Relaxed structures: P213 FeSi(110) on F-43m AlP(110)

3 cells of FeSi(110) on 4 of AlP(110), with [1-11] along [1-10]; the film is strained by +1.4% and +1.4% in the plane and −0.8% along its normal. The learned potential PET-MAD placed the film on the substrate, for up to three pairs of terminations. DFT then relaxed up to 6 Å on each side of the interface, with the rest of the substrate held and the rest of the film rigid, and the same atoms of each slab alone.

The strained slab of P213 FeSi(110) alone (96 Fe and 96 Si atoms), relaxed in r2SCAN+rVV10:
192
Lattice="7.7267 0 0 0 10.9272 0 0 0 38.4" pbc="T T F"
Si 6.337 0.221 7.103
Si 3.762 3.864 7.103
Si 1.185 7.506 7.103
Fe 5.382 2.289 7.719
Si 7.666 2.381 7.717
Fe 2.806 5.932 7.719
Si 5.09 6.024 7.717
Fe 0.231 9.574 7.719
Si 2.515 9.666 7.717
Fe 1.616 0.86 8.344
Fe 6.767 4.503 8.344
Fe 4.191 8.145 8.344
Fe 4.299 0.014 8.477
Fe 1.724 3.657 8.477
Fe 6.875 7.299 8.477
Si 3.43 2.081 9.032
Si 0.854 5.724 9.032
Si 6.005 9.366 9.032
Fe 6.85 0.581 9.264
Fe 4.274 4.224 9.264
Fe 1.699 7.866 9.264
Si 6.046 2.875 9.779
Si 3.47 6.518 9.779
Si 0.895 10.16 9.779
Si 0.916 1.988 10.14
Si 6.067 5.63 10.14
Si 3.491 9.272 10.14
Fe 2.841 0.497 10.699
Si 5.108 0.472 10.711
Fe 0.265 4.139 10.699
Si 2.532 4.114 10.711
Fe 5.417 7.782 10.699
Si 7.683 7.757 10.711
Fe 4.241 2.714 11.425
Fe 1.665 6.356 11.425
Fe 6.816 9.998 11.425
Fe 6.828 1.81 11.589
Fe 4.253 5.453 11.589
Fe 1.677 9.095 11.589
Si 0.905 0.244 12.252
Fe 1.671 2.388 12.263
Si 6.056 3.886 12.252
Fe 6.822 6.03 12.263
Si 3.481 7.529 12.252
Fe 4.247 9.673 12.263
Si 3.481 1.071 12.82
Si 0.905 4.713 12.82
Si 6.056 8.356 12.82
Si 6.049 0.154 13.24
Si 3.474 3.797 13.24
Si 0.898 7.439 13.24
Fe 5.422 2.305 13.799
Si 7.694 2.299 13.806
Fe 2.847 5.947 13.799
Si 5.119 5.941 13.806
Fe 0.271 9.589 13.799
Si 2.543 9.584 13.806
Fe 1.672 0.903 14.505
Fe 6.823 4.546 14.505
Fe 4.248 8.188 14.505
Fe 1.663 3.629 14.644
Fe 6.814 7.272 14.644
Fe 4.239 10.914 14.644
Fe 6.817 0.561 15.348
Si 3.488 2.062 15.34
Fe 4.241 4.204 15.348
Si 0.913 5.704 15.34
Fe 1.665 7.846 15.348
Si 6.064 9.347 15.34
Si 6.056 2.892 15.907
Si 3.481 6.535 15.907
Si 0.905 10.177 15.907
Si 0.898 1.976 16.327
Si 6.049 5.618 16.327
Si 3.474 9.26 16.327
Fe 2.847 0.484 16.886
Si 5.119 0.478 16.893
Fe 0.271 4.126 16.886
Si 2.543 4.12 16.893
Fe 5.422 7.768 16.886
Si 7.694 7.762 16.893
Fe 4.248 2.725 17.592
Fe 1.672 6.367 17.592
Fe 6.823 10.009 17.592
Fe 6.814 1.808 17.731
Fe 4.239 5.45 17.731
Fe 1.663 9.093 17.731
Si 0.913 0.241 18.427
Fe 1.665 2.382 18.435
Si 6.064 3.883 18.427
Fe 6.817 6.025 18.435
Si 3.488 7.526 18.427
Fe 4.241 9.667 18.435
Si 3.481 1.071 18.994
Si 0.905 4.713 18.994
Si 6.056 8.356 18.994
Si 6.049 0.154 19.414
Si 3.474 3.797 19.414
Si 0.898 7.439 19.414
Fe 5.422 2.305 19.972
Si 7.694 2.299 19.98
Fe 2.847 5.947 19.972
Si 5.119 5.941 19.98
Fe 0.271 9.589 19.972
Si 2.543 9.584 19.98
Fe 1.672 0.903 20.679
Fe 6.823 4.546 20.679
Fe 4.248 8.188 20.679
Fe 1.663 3.629 20.818
Fe 6.814 7.272 20.818
Fe 4.239 10.914 20.818
Fe 6.817 0.561 21.522
Si 3.488 2.062 21.514
Fe 4.241 4.204 21.522
Si 0.913 5.704 21.514
Fe 1.665 7.846 21.522
Si 6.064 9.347 21.514
Si 6.056 2.892 22.081
Si 3.481 6.535 22.081
Si 0.905 10.177 22.081
Si 0.898 1.976 22.501
Si 6.049 5.618 22.501
Si 3.474 9.26 22.501
Fe 2.847 0.484 23.059
Si 5.119 0.478 23.067
Fe 0.271 4.126 23.059
Si 2.543 4.12 23.067
Fe 5.422 7.768 23.059
Si 7.694 7.762 23.067
Fe 4.248 2.725 23.765
Fe 1.672 6.367 23.765
Fe 6.823 10.009 23.765
Fe 6.814 1.808 23.905
Fe 4.239 5.45 23.905
Fe 1.663 9.093 23.905
Si 0.913 0.241 24.601
Fe 1.665 2.382 24.609
Si 6.064 3.883 24.601
Fe 6.817 6.025 24.609
Si 3.488 7.526 24.601
Fe 4.241 9.667 24.609
Si 3.481 1.071 25.168
Si 0.905 4.713 25.168
Si 6.056 8.356 25.168
Si 6.049 0.154 25.588
Si 3.474 3.797 25.588
Si 0.898 7.439 25.588
Fe 5.415 2.303 26.14
Si 7.688 2.305 26.143
Fe 2.839 5.945 26.14
Si 5.112 5.947 26.143
Fe 0.264 9.588 26.14
Si 2.537 9.59 26.143
Fe 1.661 0.891 26.816
Fe 6.812 4.533 26.816
Fe 4.237 8.175 26.816
Fe 1.669 3.627 26.976
Fe 6.82 7.27 26.976
Fe 4.245 10.912 26.976
Fe 6.799 0.569 27.696
Si 3.497 2.064 27.683
Fe 4.224 4.211 27.696
Si 0.922 5.706 27.683
Fe 1.648 7.854 27.696
Si 6.073 9.348 27.683
Si 6.031 2.865 28.251
Si 3.455 6.507 28.251
Si 0.88 10.15 28.251
Si 0.917 1.986 28.618
Si 6.068 5.628 28.618
Si 3.493 9.27 28.618
Fe 2.81 0.457 29.142
Fe 0.234 4.099 29.142
Fe 5.385 7.742 29.142
Si 5.138 0.518 29.381
Si 2.562 4.161 29.381
Si 7.713 7.803 29.381
Fe 4.23 2.675 29.893
Fe 1.655 6.318 29.893
Fe 6.806 9.96 29.893
Fe 6.894 1.836 30.044
Fe 4.318 5.479 30.044
Fe 1.743 9.121 30.044
Si 0.871 0.293 30.641
Si 6.022 3.935 30.641
Si 3.447 7.578 30.641
Fe 1.678 2.434 30.682
Fe 6.829 6.077 30.682
Fe 4.253 9.719 30.682
Si 3.402 0.937 31.253
Si 0.827 4.58 31.253
Si 5.978 8.222 31.253
